Relaxed surfaces of In3Ge3Li2 (Imm2)

Miller indices refer to the conventional cell with roughly a = 4.4 Å, b = 13.3 Å, c = 6.2 Å. A slab's termination, or an adsorbate's site, needn't be the most stable one. Unless it was free, the lattice is the bulk crystal's, which may come from another functional.

A (101) slab (9 Ge, 9 In and 6 Li atoms), relaxed in PBEsol with the first 8 atoms held:
24
Lattice="7.6303 0 0 -3.8122 6.6098 0 0 0 23.3557" pbc="T T F"
In 1.279 2.214 10.767
In 5.065 4.385 10.798
In 1.268 6.578 10.798
Ge 6.377 2.152 11.699
Ge 2.553 4.42 11.664
Ge -1.322 6.6 11.699
Li 3.795 2.19 12.589
Li 0 4.382 12.589
In 3.781 2.217 7.469
In 0.032 4.383 7.469
In 3.775 6.535 7.49
Ge 1.245 2.156 7.975
Ge 5.1 4.377 7.988
Ge 1.244 6.605 7.988
Li 6.345 2.165 9.082
Li -1.294 6.578 9.082
In 6.239 2.139 14.376
In 2.316 4.01 14.423
Ge 3.673 6.358 14.37
In -1.264 6.474 14.376
Ge 3.716 2.001 15.516
Ge -0.123 4.219 15.516
Li 4.92 4.292 15.922
Li 1.26 6.406 15.922

A (010) slab (6 Ge, 6 In and 4 Li atoms), relaxed in PBEsol with the first 5 atoms held:
16
Lattice="4.4038 0 0 0 6.2349 0 0 0 25.3928" pbc="T T F"
Li 2.202 0.02 11.586
Ge 0 1.596 11.616
In 2.202 3.151 11.585
Ge 2.202 4.652 13.777
In 0 6.215 13.777
Ge 0 1.498 6.936
In 2.202 2.752 7.552
In 0 0.137 9.238
Li 0 3.231 9.422
Ge 2.202 4.763 9.354
Li 2.202 0.082 15.915
Ge 0 1.679 15.91
In 2.202 3.249 16.043
In 0 5.964 17.786
Li 0 3.029 18.301
Ge 2.202 4.619 18.422

A (031) slab (9 Ge, 9 In and 6 Li atoms), relaxed in PBEsol with the first 8 atoms held:
24
Lattice="4.4038 0 0 2.2019 11.4508 0 0 0 23.3584" pbc="T T F"
Li 2.202 6.373 10.786
Li 4.404 10.203 10.768
Ge 4.404 0.056 11.653
Ge 2.202 3.799 11.65
Ge 4.404 7.643 11.719
In 2.202 1.308 12.575
In 4.404 5.076 12.552
In 2.202 8.931 12.591
Li 2.203 1.227 7.058
Li 4.403 5.103 7.175
Ge 4.405 2.547 7.813
Ge 4.406 10.175 7.998
Ge 2.202 6.337 8.053
In 4.403 0.085 8.94
In 4.402 7.661 8.932
In 2.2 3.662 8.969
Li 4.404 0.065 14.312
Li 2.202 3.801 14.277
Ge 2.203 8.979 15.329
Ge 4.405 5.108 15.358
Ge 2.202 1.304 15.459
In 2.202 6.453 15.692
In 4.404 10.169 15.923
In 4.404 2.595 16.076

A (100) slab (15 Ge, 15 In and 10 Li atoms), relaxed in PBEsol:
40
Lattice="6.2349 0 0 0 13.2144 0 0 0 23.1476" pbc="T T F"
Ge 1.806 6.607 6.714
Ge 1.507 2.314 7
Li 3.251 4.366 7.03
Li 3.251 8.849 7.03
Ge 1.507 10.9 7
In 0.454 0 7.625
In 0.341 4.659 7.698
In 0.341 8.555 7.698
In 3.019 2.194 9.24
In 3.019 11.021 9.24
In 2.862 6.607 9.281
Ge 4.587 0 9.445
Li 6.127 2.25 9.421
Ge 4.559 4.483 9.398
Ge 4.559 8.732 9.398
Li 6.127 10.964 9.421
In 0.022 0 11.574
Ge 1.599 2.175 11.574
Li 3.017 4.441 11.574
In 6.183 4.404 11.574
Ge 1.435 6.607 11.574
Li 3.017 8.774 11.574
In 6.183 8.81 11.574
Ge 1.599 11.039 11.574
Ge 4.587 0 13.703
Li 6.127 2.25 13.727
Ge 4.559 4.483 13.749
Ge 4.559 8.732 13.749
Li 6.127 10.964 13.727
In 3.019 2.194 13.908
In 2.862 6.607 13.867
In 3.019 11.021 13.908
In 0.341 4.659 15.45
In 0.341 8.555 15.45
In 0.454 0 15.522
Ge 1.507 2.314 16.148
Li 3.251 4.366 16.118
Li 3.251 8.849 16.118
Ge 1.507 10.9 16.148
Ge 1.806 6.607 16.433

A (132) slab (15 Ge, 15 In and 10 Li atoms), relaxed in PBEsol with the first 8 atoms held:
40
Lattice="7.6303 0 0 0.0057 10.7911 0 0 0 23.217" pbc="T T F"
Ge 7.579 2.672 11.6
In 2.538 3.574 11.622
Li 7.613 5.38 11.603
Ge 2.565 6.269 11.641
In 5.097 7.202 11.58
Li 2.548 8.977 11.614
Ge 5.1 9.902 11.577
In 7.612 10.768 11.612
Ge 4.836 10.063 6.756
Li 4.956 1.949 7.049
Ge 7.565 2.604 7.016
Ge 2.659 6.356 7.031
Li 2.371 9.032 7.052
In 2.153 3.859 7.637
In 4.962 7.622 7.738
In 7.14 0.023 7.755
In 6.438 3.549 9.285
In 1.393 7.089 9.293
In 3.912 10.709 9.294
Li 1.296 1.714 9.443
Ge 3.854 2.65 9.441
Ge 6.473 6.281 9.408
Ge 1.298 9.802 9.43
Li 3.928 5.363 9.466
Ge 3.921 2.64 13.697
Li 1.363 1.756 13.789
Ge 6.311 6.229 13.817
Li 6.383 8.915 13.775
Ge 1.352 9.813 13.815
In 6.439 3.515 13.884
In 3.919 10.725 13.892
In 1.332 7.078 13.959
In 2.396 3.985 15.448
In 4.511 7.348 15.484
In 7.364 0.16 15.607
Li 5.019 1.858 16.109
Ge 0.071 2.728 16.156
Li 7.435 5.407 16.169
Ge 5.012 9.881 16.211
Ge 2.261 6.434 16.451

A (021) slab (30 Ge, 30 In and 20 Li atoms), relaxed in PBEsol with the first 28 atoms held:
80
Lattice="8.8076 0 0 0 18.1691 0 0 0 25.6766" pbc="T T F"
Ge 2.202 9.612 11.005
Ge 6.606 9.612 11.005
In 2.202 6.931 11.313
In 6.606 6.931 11.313
Ge 0 13.413 11.705
Ge 4.404 13.413 11.705
Li 2.202 1.608 12.106
Li 6.606 1.608 12.106
In 0 10.702 12.114
In 4.404 10.702 12.114
Ge 2.202 17.082 12.444
Ge 6.606 17.082 12.444
Li 0 5.365 12.846
Li 4.404 5.365 12.846
In 2.202 14.457 12.857
In 6.606 14.457 12.857
Ge 0 2.667 13.272
Ge 4.404 2.667 13.272
In 0 18.155 13.581
In 4.404 18.155 13.581
Ge 2.202 6.468 13.972
Ge 6.606 6.468 13.972
In 2.202 3.757 14.382
In 6.606 3.757 14.382
Li 0 12.832 14.373
Li 4.404 12.832 14.373
Ge 0 10.137 14.711
Ge 4.404 10.137 14.711
Ge 0.111 9.204 6.731
Li 2.232 15.509 7.328
Li 6.626 15.501 7.37
Ge 2.284 12.922 7.741
In 0.661 6.872 7.818
Ge 6.571 12.897 7.755
Li 0.028 1.011 8.305
Li 4.446 1.057 8.273
In 1.792 10.436 8.422
In 7.153 10.428 8.41
Ge 0.011 16.56 8.409
Ge 4.44 16.639 8.365
In 2.424 4.639 8.479
In 0.02 13.904 9.022
In 4.432 14.047 9.068
Ge 6.638 2.082 9.287
Ge 2.253 2.112 9.431
In 2.236 17.368 9.767
In 6.623 17.458 9.798
Li 4.398 8.517 9.851
Li 8.773 8.534 9.996
Ge 4.384 5.83 10.089
Ge 8.785 5.78 10.186
Li 2.228 12.388 10.539
Li 6.583 12.396 10.538
In 8.764 3.097 10.579
In 4.546 3.152 10.609
Li 2.205 16.61 15.035
Li 6.608 16.591 15.026
In 4.418 7.518 15.12
In 8.793 7.517 15.118
In 2.204 11.212 15.664
Ge 6.608 13.766 15.744
Ge 2.207 13.87 15.663
In 6.605 11.026 15.85
Ge 0.029 17.695 16.355
Ge 4.381 17.693 16.352
In 4.425 15.06 16.471
In 8.794 15.064 16.47
Li 6.599 6.023 16.576
Li 2.199 6.51 16.784
In 6.609 0.767 16.909
In 2.206 0.882 16.952
Ge 6.596 3.323 17.078
Ge 2.207 3.472 17.095
Li 0.226 9.687 17.33
Li 4.189 9.701 17.331
Ge 6.608 8.44 17.704
In 4.447 4.595 17.774
In 8.76 4.578 17.753
Ge 8.734 7.235 17.937
Ge 4.466 7.251 17.942

A (051) slab (15 Ge, 15 In and 10 Li atoms), relaxed in PBEsol with the first 15 atoms held:
40
Lattice="4.4038 0 0 2.2019 16.9297 0 0 0 26.9067" pbc="T T F"
In 2.202 9.497 11.655
Ge 2.202 4.283 11.827
Li 4.404 16.093 12.037
In 4.404 5.722 12.437
Ge 4.404 0.626 12.624
Li 2.202 12.355 12.868
In 2.202 2.045 13.26
Ge 4.404 13.794 13.51
In 2.202 15.237 14.089
Ge 2.202 10.023 14.26
Li 2.202 4.904 14.47
In 4.404 11.463 14.87
Ge 4.404 6.366 15.058
Li 4.404 1.165 15.302
In 2.202 7.785 15.693
Li 4.404 4.337 7.236
Ge 2.202 5.864 7.467
Li 2.202 0.823 8.615
In 4.404 6.901 8.616
In 2.202 3.748 9.217
Ge 4.404 15.21 9.157
Ge 4.404 2.203 9.465
Li 4.404 10.383 9.545
Ge 2.202 11.743 10.106
In 2.202 16.476 10.068
Li 2.202 6.596 10.47
In 4.404 13.135 10.836
Ge 4.404 8.068 11.028
Ge 2.202 2.647 15.925
In 4.404 4.072 16.637
Li 2.202 10.526 16.827
Ge 2.202 15.837 16.775
In 2.202 0.255 17.042
Ge 4.404 12.005 17.624
In 2.202 13.411 17.615
Li 4.404 6.734 17.754
Ge 2.202 8.183 18.49
In 4.404 9.61 18.711
Ge 4.404 4.142 19.321
In 2.202 5.577 19.3
